Relaxed surfaces of SbSeBr (P21/m)

Miller indices refer to the conventional cell with roughly a = 7.0 Å, b = 4.0 Å, c = 6.6 Å, beta = 91.8°. A slab's termination, or an adsorbate's site, needn't be the most stable one. Unless it was free, the lattice is the bulk crystal's, which may come from another functional.

A (001) slab (4 Br, 4 Sb and 4 Se atoms), relaxed in r2SCAN+D4:
12
Lattice="4.0536 0 0 0 7.2055 0 0 0 24.3212" pbc="T T F"
Br 3.04 4.424 7.107
Se 1.013 0.485 7.389
Sb 3.04 1.627 8.946
Sb 1.013 5.558 8.953
Se 3.04 6.706 10.516
Br 1.013 2.767 10.79
Br 3.04 4.423 13.531
Se 1.013 0.484 13.805
Sb 3.04 1.631 15.368
Sb 1.013 5.562 15.375
Se 3.04 6.704 16.932
Br 1.013 2.765 17.214

A (101) slab (6 Br, 6 Sb and 6 Se atoms), relaxed in r2SCAN+D4:
18
Lattice="4.0536 0 0 0 9.6288 0 0 0 26.8338" pbc="T T F"
Se 1.013 7.878 7.212
Sb 3.04 0.206 7.505
Br 1.013 2.177 8.103
Br 3.04 5.353 9.178
Sb 1.013 7.411 9.777
Se 3.04 9.353 10.056
Se 1.013 2.463 11.901
Sb 3.04 4.338 12.368
Br 1.013 6.377 13.059
Br 3.04 9.439 13.774
Sb 1.013 1.849 14.466
Se 3.04 3.724 14.932
Se 1.013 6.462 16.778
Sb 3.04 8.405 17.057
Br 1.013 0.833 17.656
Br 3.04 4.009 18.731
Sb 1.013 5.98 19.329
Se 3.04 7.937 19.622
